Relaxed surfaces of La5In5Ta2Sr4O24 (P-1)

Miller indices refer to the conventional cell with roughly a = 8.3 Å, b = 8.3 Å, c = 8.3 Å, alpha = 89.7°, beta = 89.5°, gamma = 87.6°. A slab's termination, or an adsorbate's site, needn't be the most stable one. Unless it was free, the lattice is the bulk crystal's, which may come from another functional.

A (010) slab (10 In, 10 La, 48 O, 8 Sr and 4 Ta atoms), relaxed in r2SCAN with the first 38 atoms held:
80
Lattice="8.2757 0 0 0.0597 8.2661 0 0 0 32.2549" pbc="T T F"
Sr 6.553 6.092 12.187
O 0.604 7.809 12.177
La 2.409 6.149 12.308
O 4.511 6.265 13.587
O 6.51 0.423 13.695
O 0.67 1.943 13.729
O 6.415 3.805 13.703
Ta 0.176 0.025 14.062
In 4.314 0.025 14.062
In 0.206 4.158 14.062
In 4.344 4.158 14.062
O 2.272 4.511 14.421
O 8.018 6.372 14.395
O 2.177 7.893 14.429
O 4.176 2.05 14.537
La 6.278 2.166 15.816
O 8.084 0.507 15.947
Sr 2.134 2.223 15.937
O 8.077 3.679 16.117
O 4.885 4.513 16.138
Sr 2.662 6.13 16.227
O 4.857 7.914 16.261
La 6.654 6.102 16.406
O 0.561 6.143 17.489
O 2.638 0.64 17.891
O 2.484 3.72 17.895
O 5.117 1.95 17.955
La 0.352 0.049 18.221
Ta 4.49 0.049 18.221
In 0.382 4.182 18.221
In 4.52 4.182 18.221
O 6.556 4.645 18.547
O 3.922 6.415 18.487
O 6.401 7.725 18.551
O 0.203 2.222 18.953
La 2.386 2.263 20.036
O 4.183 0.451 20.182
Sr 6.378 2.235 20.215
O 4.446 4.599 7.876
O 4.417 7.684 8.11
Sr 2.5 5.969 8.217
La 6.025 6.008 8.309
O 0.128 6.043 8.808
O 2.103 3.831 9.659
La 8.273 0.047 9.837
O 2.23 0.192 9.762
O 4.579 1.844 9.876
In 4.206 3.94 9.874
Ta 4.23 8.255 9.935
In 0.109 4.18 10.031
O 6.306 4.509 10.188
O 3.802 6.224 10.322
O 6.131 7.688 10.285
O 8.18 2.147 10.581
La 2.132 2.107 11.746
Sr 6.067 2.151 11.933
O 3.796 0.319 11.969
O 3.839 3.717 11.998
O 0.528 4.729 12.028
O 4.237 3.753 20.302
O 0.966 4.646 20.347
O 1.055 7.93 20.431
Sr 6.924 6.146 20.525
La 2.708 6.196 20.657
O 4.845 6.287 21.89
O 0.853 2.015 22.009
O 6.852 0.402 22.051
In 4.68 0.081 22.249
O 6.71 3.826 22.152
In 4.685 4.173 22.345
Ta 0.675 8.24 22.412
In 0.586 4.283 22.477
O 0.331 6.381 22.493
O 2.631 8.151 22.628
O 2.708 4.274 22.725
O 4.663 1.995 23.222
La 7.019 2.118 23.966
Sr 2.323 2.153 24.084
O 0.376 0.531 24.236
O 0.322 3.536 24.421

A (010) slab (10 In, 10 La, 48 O, 8 Sr and 4 Ta atoms), relaxed in r2SCAN with the first 39 atoms held:
80
Lattice="8.2757 0 0 0.0597 8.2661 0 0 0 31.1936" pbc="T T F"
O 4.511 6.265 12.236
O 6.51 0.423 12.344
O 0.67 1.943 12.378
O 6.415 3.805 12.352
Ta 0.176 0.025 12.711
In 4.314 0.025 12.711
In 0.206 4.158 12.711
In 4.344 4.158 12.711
O 8.018 6.372 13.044
O 2.272 4.511 13.07
O 2.177 7.893 13.078
O 4.176 2.05 13.186
La 6.278 2.166 14.465
O 8.084 0.507 14.596
Sr 2.134 2.223 14.586
O 8.077 3.679 14.765
O 4.885 4.513 14.787
Sr 2.662 6.13 14.876
O 4.857 7.914 14.909
La 6.654 6.102 15.055
O 0.561 6.143 16.138
O 2.638 0.64 16.54
O 2.484 3.72 16.544
O 5.117 1.95 16.604
La 0.352 0.049 16.87
Ta 4.49 0.049 16.87
In 0.382 4.182 16.87
In 4.52 4.182 16.87
O 3.922 6.415 17.136
O 6.556 4.645 17.196
O 6.401 7.725 17.2
O 0.203 2.222 17.602
La 2.386 2.263 18.685
O 4.183 0.451 18.83
Sr 6.378 2.235 18.864
O 4.155 3.852 18.953
O 0.963 4.686 18.974
O 0.956 7.858 19.144
Sr 6.905 6.141 19.154
O 0.164 6.138 7.989
La 0.132 8.25 8.117
O 2.377 0.292 8.277
O 2.24 3.879 8.403
In 0.12 4.226 8.551
O 4.435 1.986 8.67
In 4.264 4.202 8.661
Ta 4.173 0.078 8.915
O 0.039 2.183 8.966
O 6.284 4.315 8.994
O 4.041 6.376 9.025
O 6.169 8.157 9.015
La 2.065 2.257 10.236
Sr 6.323 2.192 10.422
Sr 6.565 6.181 10.643
O 3.677 0.325 10.701
O 3.731 3.907 10.717
O 0.572 4.593 10.677
La 2.383 6.126 10.849
O 0.533 7.867 10.795
La 2.779 6.201 19.126
O 4.82 6.27 20.591
O 6.869 0.524 20.694
O 0.991 2.009 20.728
O 6.737 3.825 20.743
Ta 0.531 0.069 21.034
In 4.669 0.086 20.995
In 4.636 4.146 21.043
In 0.549 4.238 21.009
O 0.059 6.419 21.35
O 2.524 7.989 21.43
O 4.478 2.082 21.646
O 2.584 4.483 21.557
La 6.729 2.193 22.69
Sr 2.263 2.239 22.805
O 0.218 0.548 22.928
Sr 3.228 6.278 23.026
O 0.073 3.789 23.083
La 6.791 6.112 23.093
O 5.238 7.754 23.065
O 5.155 4.608 23.156

A (011) slab (10 In, 10 La, 48 O, 8 Sr and 4 Ta atoms), relaxed in r2SCAN with the first 32 atoms held:
80
Lattice="8.2757 0 0 -0.2924 11.6922 0 0 0 27.0109" pbc="T T F"
O 6.003 0.044 11.534
O 5.637 5.234 11.849
La 5.574 9.082 11.853
In 3.932 0.037 12.037
In 8.07 0.037 12.037
Ta 3.786 5.883 12.037
La 7.924 5.883 12.037
Sr 1.43 9.036 11.979
Sr 6.141 2.731 12.096
La 1.997 2.685 12.222
O 1.934 6.533 12.225
O 1.86 0.03 12.541
O 7.373 9.931 13.141
O 4.099 1.856 13.203
O 4.413 7.408 13.202
O 0.192 3.944 13.31
O 3.478 4.771 13.701
O 4.18 10.502 13.749
O 7.606 1.357 13.847
O 7.775 6.889 14.097
O 1.78 8.694 14.419
La 1.682 6.148 14.888
O 1.766 2.401 14.952
In 3.962 2.942 14.978
Ta 8.1 2.942 14.978
O 6.158 3.482 15.003
Sr 5.673 6 14.993
In 3.816 8.788 14.978
In 7.953 8.788 14.978
Sr 1.958 11.575 14.962
La 5.949 11.428 15.068
O 5.852 8.881 15.536
O 4.009 4.972 8.141
O 7.382 7.252 8.099
O 7.879 0.998 8.182
O 3.293 10.77 8.187
O 1.796 2.84 8.555
La 1.726 0.354 8.899
Sr 1.829 5.769 8.87
Sr 5.776 0.166 9.033
In 7.982 2.82 9.137
La 5.827 5.694 9.13
O 1.469 8.296 9.117
In 3.739 3.168 9.204
Ta 7.767 8.679 9.235
In 3.525 9.009 9.182
O 5.888 9.321 9.249
O 5.823 3.017 9.472
O 8.047 4.814 9.83
O 0.028 10.436 10.108
O 3.428 1.369 10.37
O 4.115 7.072 10.357
O 3.096 4.41 10.902
O 7.495 7.85 10.872
O 0.137 1.882 11.025
O 3.484 9.854 11.065
O 3.502 6.997 16.041
O -0.17 10.668 16.022
O 4.41 1.119 16.091
O 0.31 4.502 16.071
O 7.741 1.856 16.608
O 3.848 4.037 16.815
O 0.194 7.483 16.775
O 3.202 10.192 16.77
O 6.022 5.815 17.573
Ta 4.15 0.234 17.724
La 6.05 3.21 17.714
Sr 1.767 3.141 17.848
O 5.599 11.044 17.752
In -0.13 5.688 17.862
In 3.913 5.992 17.873
Sr 6.126 8.562 17.969
O 2.269 0.593 18.073
La 1.943 8.514 18.054
La 7.971 11.553 18.169
O 1.9 5.773 18.345
O 4.743 1.615 18.839
O 7.881 3.859 18.819
O 3.987 7.821 18.846
O 0.045 9.557 18.929

A (001) slab (10 In, 10 La, 48 O, 8 Sr and 4 Ta atoms), relaxed in r2SCAN with the first 38 atoms held:
80
Lattice="8.2757 0 0 -0.3521 8.3184 0 0 0 30.8624" pbc="T T F"
O 2.132 0.304 12.084
O 7.725 2.083 12.054
O 6.063 4.496 12.194
O 3.451 6.213 12.203
In -0.146 4.135 12.545
In 3.992 4.135 12.545
In -0.322 8.294 12.545
In 3.816 8.294 12.545
O 4.533 2.056 12.888
O 1.92 3.774 12.896
O 0.259 6.186 13.036
O 5.852 7.965 13.006
O 0.209 0.695 14.51
La 6.301 1.779 14.475
Sr 2.31 1.958 14.505
La 2.057 5.877 14.547
Sr 6.201 5.998 14.491
O 4.159 4.597 14.655
O 7.666 3.789 14.758
O 3.218 8.015 14.776
O 5.697 7.943 16.086
O 0.252 5.998 16.207
O 4.505 1.914 16.288
O 1.825 3.746 16.278
Ta -0.116 4.11 16.678
In 4.021 4.11 16.678
La -0.292 8.269 16.678
Ta 3.845 8.269 16.678
O 7.791 2.222 17.149
O 6.218 4.475 17.079
O 3.538 6.307 17.068
O 2.346 0.278 17.271
O 4.825 0.205 18.58
O 0.377 4.432 18.599
O 3.884 3.623 18.701
La 5.986 2.344 18.809
O 7.834 7.525 18.846
Sr 5.733 6.262 18.851
O 5.478 8.009 7.736
O -0.15 5.929 7.789
La 7.787 8.245 8.105
O 4.248 1.978 8.325
O 1.764 3.934 8.325
Ta 4.222 0.108 8.608
Ta -0.124 4.245 8.604
In 3.877 4.202 8.576
O 2.257 0.033 8.75
O 7.885 2.272 8.774
O 6.094 4.308 8.871
O 3.657 6.311 8.996
O 4.777 0.244 10.4
O 0.151 4.653 10.412
O 7.791 7.778 10.36
Sr 1.756 2.147 10.456
La 5.963 2.425 10.514
O 3.786 3.575 10.541
Sr 5.771 6.285 10.551
La 1.738 6.555 10.55
Sr 1.843 2.222 18.859
La 1.736 6.436 18.852
O 2.178 0.288 20.411
O 7.761 1.976 20.398
O 6.126 4.461 20.441
O 3.467 6.165 20.449
In -0.051 4.076 20.839
In 4.039 4.051 20.845
In 3.924 8.266 20.816
In -0.267 8.155 20.851
O 4.697 2.012 21.112
O 1.986 3.582 21.093
O 5.932 7.775 21.238
O 0.397 6.118 21.288
Sr 2.23 1.689 22.611
La 6.587 1.787 22.623
Sr 6.237 5.795 22.643
La 2.308 6.059 22.678
O 0.161 0.477 22.909
O 7.642 3.743 22.915
O 4.09 4.653 22.916
O 3.34 8.026 22.924

A (01-1) slab (10 In, 10 La, 48 O, 8 Sr and 4 Ta atoms), relaxed in r2SCAN with the first 32 atoms held:
80
Lattice="8.2757 0 0 -0.4118 11.7619 0 0 0 27.131" pbc="T T F"
O 1.766 2.981 11.533
La 1.997 5.713 11.799
Sr 6.141 5.84 11.845
O 1.72 9.398 11.977
In 3.962 2.959 12.074
Ta 8.1 2.959 12.074
In 3.756 8.84 12.074
In 7.894 8.84 12.074
O 5.792 8.282 12.171
Sr 1.782 0.078 12.303
La 5.926 0.205 12.348
O 6.158 2.937 12.615
O 0.192 4.633 13.066
O 3.824 1.191 13.171
O 7.313 10.684 13.206
O 3.158 7.073 13.465
O 0.318 1.838 13.666
O 4.121 10.079 13.78
O 3.478 4.247 13.895
O -0.203 7.971 13.978
O 5.637 6.102 14.346
La 5.89 8.766 14.714
Sr 1.898 8.873 14.861
In 3.992 0.037 14.997
In 8.129 0.037 14.997
O 6.063 0.54 15.001
Ta 3.786 5.918 14.997
La 7.924 5.918 14.997
O 1.508 11.295 14.993
Sr 5.673 2.963 15.132
La 1.682 3.069 15.279
O 1.934 5.734 15.648
O 4.189 3.882 8.144
O 8.119 2.252 8.192
O -0.038 7.851 8.221
O 5.733 0.437 8.378
O 3.596 9.917 8.389
La 8.13 0.179 8.843
Sr 2.051 2.945 9.029
La 6.022 2.93 9.061
In 3.924 5.671 9.137
O 2.292 0.207 9.194
In 8.064 6.012 9.171
O 5.97 6.174 9.221
O 1.791 5.399 9.261
Sr 5.801 8.616 9.312
Ta 3.772 11.564 9.27
La 1.549 8.814 9.402
O 7.72 9.986 10.195
O 3.456 7.528 10.284
O 4.43 1.588 10.383
O 7.633 4.136 10.507
O 4.305 10.61 10.831
O 7.754 1.299 10.988
O 4.11 4.733 11.045
O 0.146 7.039 11.029
O 7.815 3.856 15.962
O 4.072 7.654 15.956
O 3.48 1.774 16.109
O 7.327 9.989 16.197
O 4.462 4.84 16.539
O 0.225 1.187 16.888
O 3.749 10.501 16.88
O 7.642 7.136 17.121
O 1.419 8.889 17.622
In 3.68 8.634 17.816
Ta 7.698 9.067 17.773
La 1.64 11.615 17.763
Sr 6.008 0.058 17.938
O 5.877 2.499 17.881
In 7.919 3.074 17.905
O 1.876 3.477 17.856
In 3.815 2.697 17.993
Sr 1.498 5.904 18.17
La 5.75 6.024 18.199
O 5.873 8.686 18.3
O 7.89 10.575 18.85
O 3.634 0.849 18.918
O 7.576 4.844 18.923
O 3.641 6.886 18.857

A (1-10) slab (10 In, 10 La, 48 O, 8 Sr and 4 Ta atoms), relaxed in r2SCAN with the first 32 atoms held:
80
Lattice="8.2663 0 0 0.1117 11.9843 0 0 0 26.6892" pbc="T T F"
O 6.392 2.721 11.332
O 6.43 8.856 11.376
Sr 2.229 5.71 11.813
Ta 0.03 2.979 11.949
In 4.163 2.979 11.949
Ta 0.086 8.971 11.949
In 4.219 8.971 11.949
Sr 2.299 11.671 11.947
Sr 6.139 6.271 11.951
Sr 6.097 0.247 12.085
O 2.008 9.085 12.522
O 1.935 3.236 12.566
O 7.719 4.544 12.999
O 7.968 10.625 13.035
O 4.641 4.668 13.125
O 4.587 10.705 13.123
O 7.897 1.841 13.576
O 7.873 7.93 13.564
O 4.496 1.794 13.7
O 4.701 7.834 13.707
O 2.231 6.347 14.18
O 2.028 0.185 14.374
La 6.098 3.245 14.727
La 6.227 9.329 14.731
La 0.06 5.957 14.821
In 4.193 5.957 14.821
In 0.116 11.949 14.821
In 4.249 11.949 14.821
La 2.159 2.585 14.911
La 2.288 8.67 14.915
O 6.357 11.729 15.269
O 6.155 5.568 15.462
O 4.259 7.892 8.109
O 4.373 2.11 8.244
O 8.165 2.263 8.207
O 8.134 8.04 8.312
O 2.189 0.195 8.464
La 0.02 0.077 8.846
O 2.065 6.049 8.764
O 6.159 11.34 8.919
La 6.198 3.197 9.006
La 6.1 8.947 8.987
In 4.136 0.108 9.086
La 2.172 2.718 9.096
In 4.144 6.048 9.102
La 2.166 8.582 9.143
In 8.318 6.12 9.203
O 6.265 5.643 9.283
O 3.784 10.114 10.145
O 3.828 4.2 10.166
O 0.398 4.189 10.39
O 0.551 10.092 10.376
O 3.827 1.184 10.903
O 0.558 1.386 10.861
O 3.931 7.196 10.864
O 0.467 7.276 10.991
O 0.27 3.776 15.758
O 3.726 4.066 15.794
O 4.005 10.054 15.803
O 0.461 10.058 15.863
O 0.645 7.499 16.491
O 0.304 1.268 16.557
O 3.84 1.336 16.638
O 3.906 7.344 16.739
Ta 0.042 3.133 17.511
O 6.569 8.687 17.514
O 6.402 2.736 17.592
Ta 0.177 9.244 17.557
Sr 6.088 0.174 17.728
In 3.98 3.172 17.701
In 4.148 9.186 17.737
Sr 6.021 6.095 17.841
Sr 2.072 0.121 18.03
Sr 2.144 6.237 18.135
O 1.776 2.702 18.233
O 8.219 4.884 18.205
O 1.892 8.846 18.351
O 8.227 10.877 18.429
O 4.129 4.892 18.7
O 4.303 10.94 18.652

A (101) slab (10 In, 10 La, 48 O, 8 Sr and 4 Ta atoms), relaxed in r2SCAN with the first 32 atoms held:
80
Lattice="8.3259 0 0 0.2984 11.6508 0 0 0 27.1524" pbc="T T F"
O 6.17 2.914 11.458
La 6.414 0.185 12.147
Sr 6.081 5.594 12.093
Sr 2.194 0.229 12.213
In 4.137 2.912 12.153
In 8.3 2.912 12.153
La 1.861 5.639 12.159
O 2.072 8.186 12.151
In 4.286 8.737 12.153
Ta 8.449 8.737 12.153
O 6.501 9.289 12.155
O 2.104 2.91 12.847
O 0.528 10.451 13.038
O 8.061 4.729 13.328
O 4.463 1.005 13.373
O 4.767 7.191 13.466
O 7.588 1.665 13.686
O 4.585 4.107 13.854
O 8.222 7.837 13.946
O 4.015 10.01 14.003
O 2.213 5.749 14.524
Sr 2.209 8.465 14.962
La 6.134 8.556 14.994
La 0 0 15.086
Ta 4.163 0 15.086
O 2.292 0.65 15.072
In 0.149 5.825 15.086
In 4.312 5.825 15.086
O 6.332 11.001 15.1
La 2.49 3.095 15.178
Sr 6.416 3.186 15.21
O 6.412 5.901 15.649
O 7.859 2.046 8.332
O 8.456 8.02 8.297
O 4.304 9.656 8.265
O 3.841 4.012 8.432
O 2.138 11.558 8.759
La 8.391 5.992 8.929
O 2.484 6.458 8.943
Sr 1.852 2.592 9.122
O 6.063 5.323 9.141
La 5.916 2.729 9.152
La 2.287 8.925 9.181
In 8.189 0.143 9.273
In 4.231 11.433 9.289
Ta 4.139 5.624 9.406
Sr 6.395 8.926 9.382
O 6.089 0.006 9.628
O 3.8 1.657 10.338
O 4.645 7.336 10.383
O 0.301 9.812 10.454
O 0.711 4.269 10.562
O 3.75 10.294 10.971
O 0.202 1.125 11.087
O 3.845 4.792 11.071
O 8.114 7.054 11.133
O 4.59 1.707 16.013
O 0.357 3.867 16.118
O 4.114 7.601 16.151
O 1.068 9.982 16.359
O 3.818 4.432 16.81
O 4.219 10.626 16.791
O 0.519 6.908 17.024
O 8.014 1.215 17.31
O 6.532 8.747 17.558
O 2.002 2.453 17.83
Ta 0.175 3.056 17.808
O 6.46 3.411 17.846
In 4.347 2.657 17.916
In 4.449 8.537 17.98
In 0.424 8.834 17.964
La 6.621 5.885 18.05
Sr 6.482 11.386 18.134
La 2.304 11.44 18.174
Sr 2.476 5.97 18.296
O 2.532 8.811 18.618
O 0.353 4.548 18.939
O 4.78 6.662 18.937
O 4.192 0.942 18.958
O 0.318 10.573 19.055

A (10-1) slab (10 In, 10 La, 48 O, 8 Sr and 4 Ta atoms), relaxed in r2SCAN with the first 32 atoms held:
80
Lattice="8.3259 0 0 -0.4016 11.7322 0 0 0 27.0165" pbc="T T F"
O 5.632 11.718 11.356
La 1.511 8.793 11.819
Sr 5.731 8.859 11.775
O 1.863 6.429 11.929
La 0 0 12.005
Ta 4.163 0 12.005
In -0.201 5.866 12.005
In 3.962 5.866 12.005
O 6.062 5.304 12.081
Sr 2.194 2.873 12.235
La 6.414 2.939 12.191
O 2.292 0.014 12.655
O 4.463 1.713 13.011
O 0.214 4.108 13.102
O 7.695 9.684 13.204
O 4.417 7.485 13.371
O 4.208 10.649 13.645
O 7.588 1.399 13.671
O 3.689 4.634 13.723
O 7.872 7.006 14.018
O 1.722 8.8 14.367
Sr 1.859 5.989 14.645
La 5.784 5.957 14.736
O 2.104 2.238 14.916
In -0.026 2.932 14.918
In 4.137 2.932 14.918
O 6.17 3.627 14.92
Ta -0.227 8.798 14.918
In 3.936 8.798 14.918
La 2.088 11.64 15.1
Sr 6.014 11.608 15.191
O 6.151 8.796 15.469
O 3.897 4.846 8.141
O 8.063 6.819 8.137
O 3.661 10.748 8.061
O 7.915 1.126 8.275
Sr 2.01 0.075 8.715
O 1.748 2.748 8.731
La 5.905 0.004 8.941
Sr 6.082 5.753 9.107
La 1.972 5.872 9.123
In 7.995 8.586 9.102
In 3.85 8.949 9.147
In 3.933 3.107 9.227
O 5.972 9.428 9.168
Ta -0.085 2.748 9.257
O 1.907 8.229 9.278
O 6.173 2.885 9.48
O -0.04 4.611 9.9
O 0.251 10.379 10.155
O 3.76 1.124 10.273
O 4.365 7.174 10.257
O 3.372 4.264 10.812
O 0.161 2.066 10.955
O 7.788 7.683 11.035
O 3.477 10.06 11.025
O -0.009 10.53 15.842
O 4.51 1.157 15.946
O 3.692 6.935 16.031
O 0.593 4.554 16.201
O 3.501 10.112 16.494
O 0.147 7.825 16.639
O 7.97 1.603 16.688
O 3.943 4.289 16.727
O 2.147 0.241 17.699
Sr 6.141 3.029 17.671
O 5.954 5.854 17.743
Ta 4.008 6.076 17.694
In 4.296 0.256 17.84
La 2.064 2.876 17.755
O 5.83 11.177 17.836
In -0.339 11.614 17.786
La 6.204 8.855 17.891
Sr 1.883 9.061 17.949
La 0.08 5.651 18.109
O 2.43 5.554 18.576
O 4.143 7.793 18.562
O 4.132 2.091 18.717
O 0.088 3.623 18.809
O -0.258 9.8 18.816
